Relaxed structures: LiO2

Films of LiO2 with (001) faces were cut to different thicknesses. Each has the bulk's composition, and bare surfaces. The in-plane lattice was held at the bulk's, and all atoms relaxed.

LiO2 (Pbca), relaxed in r2SCAN (VASP):
{"group": "Pbca", "cell": {"a": 5.117, "b": 5.946, "c": 7.373}, "sites": [["Li", "8c", 0.0869, 0.1993, 0.119], ["O", "8c", 0.0863, 0.5051, 0.8365], ["O", "8c", 0.2428, 0.0417, 0.477]]}

LiO2 (Pbca), relaxed in HSE06 (VASP):
{"group": "Pbca", "cell": {"a": 5.19, "b": 5.964, "c": 7.374}, "sites": [["Li", "8c", 0.0855, 0.1978, 0.1208], ["O", "8c", 0.0859, 0.5076, 0.8406], ["O", "8c", 0.2355, 0.0395, 0.4799]]}

The (001) surface of LiO2 (Pbca), 3.7 Å film, relaxed in r2SCAN (VASP):
12
Lattice="5.1189 0 0 0 5.9437 0 0 0 15.3901" pbc="T T F"
O 2.885 0.029 6.435
O 4.793 3.001 6.435
O 3.817 0.005 7.412
O 3.861 2.976 7.412
Li 0.014 1.455 7.636
Li 2.546 4.427 7.636
Li 2.573 1.517 7.754
Li 5.105 4.488 7.754
O 1.258 2.967 7.978
O 1.301 5.939 7.978
O 0.326 2.943 8.955
O 2.234 5.915 8.955

The (001) surface of LiO2 (Pbca), 3.7 Å film, relaxed in PBEsol (Quantum ESPRESSO):
12
Lattice="5.1295 0 0 0 5.989 0 0 0 15.3901" pbc="T T F"
O 2.906 0.02 6.448
O 4.788 3.015 6.448
O 3.821 0.004 7.437
O 3.873 2.999 7.437
Li 0.014 1.467 7.648
Li 2.55 4.461 7.648
Li 2.579 1.528 7.742
Li 5.115 4.522 7.742
O 1.256 2.99 7.953
O 1.309 5.985 7.953
O 0.341 2.974 8.942
O 2.223 5.969 8.942

The (001) surface of LiO2 (Pbca), 3.7 Å film, relaxed in HSE06 (VASP):
12
Lattice="5.1949 0 0 0 5.9607 0 0 0 15.3901" pbc="T T F"
O 2.971 0.015 6.471
O 4.821 2.996 6.471
O 3.848 0.004 7.472
O 3.944 2.985 7.472
Li 0.008 1.448 7.652
Li 2.605 1.532 7.738
Li 2.59 4.429 7.652
Li 5.187 4.513 7.738
O 1.251 2.976 7.918
O 1.347 5.957 7.918
O 0.374 2.965 8.92
O 2.224 5.945 8.92

The (001) surface of LiO2 (Pbca), 7.4 Å film, relaxed in r2SCAN (VASP):
24
Lattice="5.1189 0 0 0 5.9437 0 0 0 19.0714" pbc="T T F"
O 2.811 0.037 6.461
O 4.868 3.009 6.461
Li 0.324 1.254 7.062
Li 2.236 4.226 7.062
O 3.713 0.196 7.427
O 3.966 3.168 7.427
O 1.321 2.739 7.899
O 1.238 5.711 7.899
Li 3.006 1.726 8.548
Li 4.672 4.698 8.548
O 0.478 2.964 8.932
O 2.081 5.935 8.932
O 3.038 2.964 10.139
O 4.641 5.935 10.139
Li 0.446 1.726 10.524
Li 2.113 4.698 10.524
O 3.881 2.739 11.172
O 3.798 5.711 11.172
O 1.153 0.196 11.644
O 1.406 3.168 11.644
Li 2.883 1.254 12.009
Li 4.795 4.226 12.009
O 0.251 0.037 12.61
O 2.308 3.009 12.61

The (001) surface of LiO2 (Pbca), 7.4 Å film, relaxed in PBEsol (Quantum ESPRESSO):
24
Lattice="5.1295 0 0 0 5.989 0 0 0 19.0714" pbc="T T F"
O 2.838 0.004 6.48
O 4.856 2.999 6.48
Li 0.331 1.256 7.067
Li 2.234 4.251 7.067
O 3.721 0.199 7.452
O 3.973 3.194 7.452
O 1.311 2.759 7.893
O 1.254 5.754 7.893
Li 3.017 1.752 8.56
Li 4.678 4.747 8.56
O 2.078 0.018 8.929
O 0.487 3.013 8.929
O 4.643 0.018 10.142
O 3.052 3.013 10.142
Li 0.452 1.752 10.511
Li 2.113 4.747 10.511
O 3.876 2.759 11.178
O 3.818 5.754 11.178
O 1.157 0.199 11.619
O 1.408 3.194 11.619
Li 2.896 1.256 12.005
Li 4.798 4.251 12.005
O 0.273 0.004 12.592
O 2.291 2.999 12.592

The (001) surface of LiO2 (Pbca), 11.0 Å film, relaxed in r2SCAN (VASP):
36
Lattice="5.1189 0 0 0 5.9437 0 0 0 22.7528" pbc="T T F"
O 2.843 0.076 6.444
O 4.835 3.048 6.444
Li 0.343 1.293 7.022
Li 2.216 4.265 7.022
O 3.734 0.252 7.419
O 3.944 3.223 7.419
O 1.301 2.782 7.88
O 1.258 5.754 7.88
Li 2.995 1.791 8.542
Li 4.683 4.763 8.542
O 2.105 0.041 8.909
O 0.454 3.013 8.909
O 4.68 0.03 10.165
O 2.998 3.002 10.165
Li 0.453 1.789 10.499
Li 2.107 4.76 10.499
O 3.803 2.725 11.198
O 3.876 5.697 11.198
O 1.243 0.247 11.555
O 1.316 3.219 11.555
Li 3.012 1.183 12.254
Li 4.666 4.155 12.254
O 2.121 2.942 12.587
O 0.439 5.913 12.587
O 4.664 2.931 13.844
O 3.014 5.903 13.844
Li 0.436 1.181 14.211
Li 2.124 4.153 14.211
O 3.86 0.19 14.873
O 3.818 3.162 14.873
O 1.175 2.72 15.334
O 1.385 5.692 15.334
Li 2.903 1.679 15.731
Li 4.775 4.651 15.731
O 0.284 2.896 16.308
O 2.276 5.867 16.308

The (001) surface of LiO2 (Pbca), 11.0 Å film, relaxed in HSE06 (VASP):
36
Lattice="5.1949 0 0 0 5.9607 0 0 0 22.7528" pbc="T T F"
O 4.868 2.969 6.485
O 2.924 5.949 6.485
Li 0.305 1.229 7.042
Li 2.293 4.209 7.042
O 3.788 0.204 7.447
O 4.004 3.184 7.447
O 1.253 2.765 7.823
O 1.344 5.745 7.823
Li 3.039 1.771 8.555
Li 4.753 4.751 8.555
O 2.114 0.044 8.878
O 0.483 3.025 8.878
O 4.768 0.036 10.188
O 3.025 3.017 10.188
Li 0.502 1.794 10.484
Li 2.096 4.774 10.484
O 3.821 2.749 11.202
O 3.971 5.729 11.202
O 1.224 0.231 11.551
O 1.374 3.212 11.551
Li 3.099 1.186 12.269
Li 4.693 4.167 12.269
O 2.17 2.944 12.565
O 0.427 5.925 12.565
O 4.712 2.936 13.875
O 3.08 5.916 13.875
Li 0.442 1.21 14.198
Li 2.156 4.19 14.198
O 3.851 0.216 14.93
O 3.941 3.196 14.93
O 1.191 2.777 15.305
O 1.406 5.757 15.305
Li 2.902 1.751 15.711
Li 4.89 4.732 15.711
O 2.27 0.012 16.268
O 0.327 2.992 16.268
